Relaxed crystal structures

LaTaON2 (Imma), relaxed in r2SCAN:
{"group": "Imma", "cell": {"a": 5.755, "b": 7.931, "c": 5.775}, "sites": [["La", "4e", 0, 0.25, 0.4878], ["Ta", "4a", 0, 0, 0], ["O", "4e", 0, 0.25, 0.9192], ["N", "8g", 0.25, 0.0441, 0.25]]}

La(CN2)F (Cmcm), relaxed in r2SCAN:
{"group": "Cmcm", "cell": {"a": 3.877, "b": 8.735, "c": 7.84}, "sites": [["La", "4c", 0, 0.2774, 0.25], ["C", "4a", 0, 0, 0], ["N", "8f", 0, 0.1316, 0.5525], ["F", "4c", 0, 0.5823, 0.25]]}

LaScS3 (Pnma), relaxed in r2SCAN:
{"group": "Pnma", "cell": {"a": 7.204, "b": 9.64, "c": 6.588}, "sites": [["La", "4c", 0.0929, 0.25, 0.4675], ["Sc", "4a", 0, 0, 0], ["S", "4c", 0.4679, 0.25, 0.6175], ["S", "8d", 0.1898, 0.5581, 0.6827]]}

LaHfNS2 (Pnma), relaxed in r2SCAN:
{"group": "Pnma", "cell": {"a": 7.08, "b": 8.405, "c": 6.605}, "sites": [["La", "4c", 0.1009, 0.25, 0.5594], ["Hf", "4a", 0, 0, 0], ["N", "4c", 0.4638, 0.25, 0.5952], ["S", "8d", 0.1925, 0.564, 0.6881]]}

LaPdO2F (Pnma), relaxed in r2SCAN:
{"group": "Pnma", "cell": {"a": 5.65, "b": 9.318, "c": 5.497}, "sites": [["La", "4c", -0.0385, 0.25, 0.4532], ["Pd", "4a", 0, 0, 0], ["F", "4c", 0.3276, 0.25, 0.6572], ["O", "8d", 0.2715, 0.576, 0.767]]}

LaPdO2Cl (Pnma), relaxed in r2SCAN:
{"group": "Pnma", "cell": {"a": 6.426, "b": 8.516, "c": 6.484}, "sites": [["La", "4c", 0.1025, 0.25, 0.4015], ["Pd", "4a", 0, 0, 0], ["Cl", "4c", 0.6105, 0.25, 0.6185], ["O", "8d", 0.1407, 0.5842, 0.748]]}

LaAuOF2 (Pnma), relaxed in r2SCAN:
{"group": "Pnma", "cell": {"a": 7.585, "b": 6.326, "c": 8.221}, "sites": [["La", "4c", 0.1043, 0.25, 0.617], ["Au", "4a", 0, 0, 0], ["O", "4c", 0.4266, 0.25, 0.6351], ["F", "8d", 0.1227, 0.4894, 0.3954]]}

LaAgOF2 (Pnma), relaxed in r2SCAN:
{"group": "Pnma", "cell": {"a": 6.996, "b": 7.617, "c": 6.42}, "sites": [["La", "4c", 0.086, 0.25, 0.5542], ["Ag", "4a", 0, 0, 0], ["O", "4c", 0.4161, 0.25, 0.6428], ["F", "8d", 0.1396, 0.563, 0.6259]]}

LaCuO3 (Pnma), relaxed in r2SCAN:
{"group": "Pnma", "cell": {"a": 6.334, "b": 7.299, "c": 5.456}, "sites": [["La", "4c", 0.092, 0.25, 0.4784], ["Cu", "4a", 0, 0, 0], ["O", "4c", 0.4783, 0.25, 0.5897], ["O", "8d", 0.1632, 0.541, 0.7266]]}

LaCuO3 (Pnma), relaxed in r2SCAN:
{"group": "Pnma", "cell": {"a": 5.539, "b": 7.793, "c": 5.522}, "sites": [["La", "4c", 0.0395, 0.25, 0.4926], ["Cu", "4a", 0, 0, 0], ["O", "4c", 0.4861, 0.25, 0.5767], ["O", "8d", 0.2112, 0.5409, 0.7105]]}

LaHgO2F (Pnma), relaxed in r2SCAN:
{"group": "Pnma", "cell": {"a": 6.228, "b": 10.292, "c": 5.779}, "sites": [["La", "4c", 0.0664, 0.25, 0.4403], ["Hg", "4a", 0, 0, 0], ["F", "4c", 0.2571, 0.25, 0.803], ["O", "8d", 0.1641, 0.6096, 0.7777]]}
